Relaxed surfaces of AlLiZn2Mg4O8 (I4/mmm)

Miller indices refer to the conventional cell with roughly a = 5.9 Å, c = 8.3 Å. A slab's termination, or an adsorbate's site, needn't be the most stable one. Unless it was free, the lattice is the bulk crystal's, which may come from another functional.

A (110) slab (3 Al, 3 Li, 12 Mg, 24 O and 6 Zn atoms), relaxed in r2SCAN+rVV10 with the first 16 atoms held:
48
Lattice="5.9016 0 0 0.0187 5.9016 0 0 0 24.9135" pbc="T T F"
O 2.96 2.951 11.34
O 2.951 0 11.484
Zn 1.48 1.475 11.484
Mg 4.431 1.475 11.484
O 0.009 2.951 11.484
Mg 1.489 4.426 11.484
Zn 4.44 4.426 11.484
O 0 0 11.628
Al 0 0 13.574
Mg 2.951 0 13.574
O 1.378 1.374 13.574
O 4.516 1.39 13.574
Mg 0.009 2.951 13.574
Li 2.96 2.951 13.574
O 1.404 4.512 13.574
O 4.542 4.528 13.574
O 0 0 7.242
O 2.951 0 7.265
Zn 1.448 1.443 7.312
Mg 4.447 1.459 7.329
O 0.009 2.951 7.265
Mg 1.473 4.442 7.329
Zn 4.473 4.458 7.312
O 2.96 2.951 7.427
Li 0 0 9.374
Mg 2.951 0 9.391
O 1.586 1.581 9.391
O 4.341 1.565 9.397
Mg 0.009 2.951 9.391
Al 2.96 2.951 9.389
O 1.579 4.336 9.397
O 4.334 4.32 9.391
O 0 0 15.533
O 2.951 0 15.663
Zn 1.472 1.467 15.686
Mg 4.433 1.473 15.651
O 0.009 2.951 15.663
O 2.96 2.951 15.719
Mg 1.487 4.428 15.651
Zn 4.449 4.434 15.686
Al 2.96 2.951 17.595
Li 0 0 17.73
O 4.311 1.596 17.735
O 1.609 4.306 17.735
Mg 2.951 0 17.758
O 1.617 1.612 17.816
Mg 0.009 2.951 17.758
O 4.303 4.289 17.816

A (112) slab (4 Al, 4 Li, 16 Mg, 32 O and 8 Zn atoms), relaxed in r2SCAN+rVV10:
64
Lattice="5.9016 0 0 0 8.3594 0 0 0 26.1232" pbc="T T F"
Mg 5.509 6.207 7.215
Zn 2.578 6.557 7.221
O 3.888 5.267 7.335
O 2.194 8.336 7.26
O 5.347 8.047 7.408
Mg 3.811 0.6 8.142
O 1.149 5.536 8.149
Al 0.782 0.459 8.242
Mg 2.9 4.158 8.623
O 0.185 2.082 8.678
O 3.065 2.257 8.771
Li 0.105 3.967 8.806
O 1.305 8.309 9.939
Mg 1.592 2.128 10.139
Zn 4.529 2.152 10.057
Mg 1.393 6.284 10.125
O 4.292 8.289 10.072
O 4.345 4.421 10.159
Zn 4.352 6.4 10.212
O 1.592 4.212 10.32
Li 2.865 0.021 11.402
Mg 5.833 0.054 11.482
O 5.877 2.147 11.562
O 2.972 2.308 11.629
Al 2.93 4.236 11.639
Mg 5.898 4.237 11.641
O 2.883 6.184 11.594
O 5.869 6.319 11.561
Zn 1.483 2.15 13.047
Mg 4.422 2.143 13.041
O 1.563 4.243 13.038
O 4.312 4.244 12.958
O 1.36 0.063 13.085
Zn 1.44 6.329 13.076
Mg 4.402 6.322 13.082
O 4.512 0.064 13.165
Mg 2.927 0.057 14.482
Al 5.894 0.057 14.484
O 0.04 2.005 14.53
O 5.852 6.487 14.494
O 2.955 2.139 14.562
Mg 2.991 4.233 14.641
O 2.948 6.326 14.561
Li 0.058 4.201 14.721
O 1.331 0.032 15.803
Zn 4.472 2.22 15.911
O 4.479 0.241 15.964
Mg 1.529 2.104 15.998
Mg 1.331 6.308 15.984
O 4.533 4.11 16.051
Zn 4.295 6.331 16.067
O 1.618 4.129 16.184
Li 2.818 8.146 17.317
O 2.737 6.261 17.445
O 5.759 6.437 17.352
Mg 0.022 8.337 17.5
Al 2.141 4.638 17.882
O 1.774 1.356 17.975
Mg 5.013 4.78 17.982
O 3.478 3.867 18.715
O 4.936 1.087 18.788
Mg 3.315 2.028 18.908
Zn 0.345 2.378 18.902
O 0.729 4.156 18.863

A (001) slab (3 Al, 3 Li, 12 Mg, 24 O and 6 Zn atoms), relaxed in r2SCAN+rVV10 with the first 16 atoms held:
48
Lattice="5.911 0 0 0 5.911 0 0 0 24.8567" pbc="T T F"
O 2.956 2.956 11.326
O 2.956 0 11.447
Mg 1.478 1.478 11.447
Mg 4.433 1.478 11.447
O 0 2.956 11.447
Mg 1.478 4.433 11.447
Mg 4.433 4.433 11.447
O 0 0 11.568
Al 0 0 13.53
Zn 2.956 0 13.53
O 1.376 1.376 13.53
O 4.535 1.376 13.53
Zn 0 2.956 13.53
Li 2.956 2.956 13.53
O 1.376 4.535 13.53
O 4.535 4.535 13.53
O 2.956 0 7.191
O 0 2.956 7.191
O 0 0 7.266
Mg 1.455 1.455 7.322
Mg 4.456 1.455 7.322
Mg 1.455 4.456 7.322
Mg 4.456 4.456 7.322
O 2.956 2.956 7.408
Zn 2.956 0 9.34
Zn 0 2.956 9.34
Li 0 0 9.358
O 1.583 1.583 9.371
O 4.328 1.583 9.371
Al 2.956 2.956 9.37
O 1.583 4.328 9.371
O 4.328 4.328 9.371
O 0 0 15.501
O 2.956 0 15.623
Mg 1.471 1.471 15.613
Mg 4.44 1.471 15.613
O 0 2.956 15.623
Mg 1.471 4.44 15.613
Mg 4.44 4.44 15.613
O 2.956 2.956 15.663
Al 2.956 2.956 17.545
Li 0 0 17.735
Zn 2.956 0 17.74
O 1.615 1.615 17.715
O 4.296 1.615 17.715
Zn 0 2.956 17.74
O 1.615 4.296 17.715
O 4.296 4.296 17.715

A (114) slab (6 Al, 6 Li, 24 Mg, 48 O and 12 Zn atoms), relaxed in r2SCAN+rVV10 with the first 32 atoms held:
96
Lattice="8.3594 0 0 4.1797 9.3402 0 0 0 24.7468" pbc="T T F"
O 4.18 2.734 10.889
Mg 2.09 2.788 10.997
Mg 6.27 2.788 10.997
Al 4.18 7.458 10.997
O 6.125 7.458 10.997
Li 8.359 7.458 10.997
O 10.593 7.458 10.997
O 8.359 2.842 11.105
O 2.09 0.917 11.929
Mg 4.18 0.917 11.929
O 6.27 0.917 11.929
Mg 8.359 0.917 11.929
Zn 6.27 5.588 11.929
Zn 10.449 5.588 11.929
O 4.18 5.717 11.865
O 8.359 5.458 11.993
O 4.18 8.333 12.753
O 1.946 3.717 12.861
Li 4.18 3.717 12.861
O 6.414 3.717 12.861
Al 8.359 3.717 12.861
Mg 6.27 8.387 12.861
Mg 10.449 8.387 12.861
O 8.359 8.441 12.969
O 8.359 1.976 13.729
Zn 2.09 1.847 13.794
Zn 6.27 1.847 13.794
Mg 4.18 6.517 13.794
O 6.27 6.517 13.794
Mg 8.359 6.517 13.794
O 10.449 6.517 13.794
O 4.18 1.718 13.858
O 6.609 5.452 7.235
O 10.11 5.452 7.235
O 8.359 0.784 7.251
Li 4.18 5.317 7.344
Mg 2.027 0.801 7.362
Mg 6.332 0.801 7.362
O 4.18 0.906 7.391
Al 8.359 5.341 7.57
Zn 2.107 3.762 8.216
Zn 6.253 3.762 8.216
O 6.282 8.377 8.215
O 10.437 8.377 8.215
O 4.18 3.658 8.272
O 8.359 3.735 8.317
Mg 4.18 8.438 8.268
Mg 8.359 8.445 8.285
Li 8.359 1.929 8.894
O 2.247 1.912 9.044
Al 4.18 1.895 9.018
O 6.112 1.912 9.044
Mg 6.262 6.537 9.037
O 8.359 6.498 9.021
Mg 10.457 6.537 9.037
O 4.18 6.564 9.155
O 4.18 0.14 10.025
O 2.093 4.677 10.082
Mg 4.18 4.656 10.093
O 6.266 4.677 10.082
Zn 6.275 9.313 10.075
Zn 10.444 9.313 10.075
Mg 8.359 4.627 10.154
O 4.18 9.174 10.164
O 8.359 4.584 14.6
Li 8.359 0.067 14.664
Mg 2.081 4.642 14.678
O 4.18 4.644 14.739
Mg 6.278 4.642 14.678
O 6.427 9.3 14.687
Al 8.359 9.315 14.694
O 10.292 9.3 14.687
O 8.359 7.54 15.652
Mg 4.18 2.746 15.753
O 2.093 2.772 15.759
O 6.267 2.772 15.759
Mg 8.359 2.762 15.76
Zn 6.281 7.444 15.833
Zn 10.438 7.444 15.833
O 4.18 7.248 15.862
O 4.18 0.851 16.409
Al 4.18 5.456 16.409
Li 8.359 5.527 16.436
Mg 2.042 0.865 16.486
Mg 6.318 0.865 16.486
O 8.359 0.892 16.485
O 6.06 5.567 16.505
O 10.659 5.567 16.505
Mg 4.18 8.538 17.434
Zn 1.974 3.934 17.479
Zn 6.385 3.934 17.479
O 8.359 3.889 17.508
O 4.18 3.963 17.475
Mg 8.359 8.535 17.458
O 6.285 8.545 17.579
O 10.434 8.545 17.579
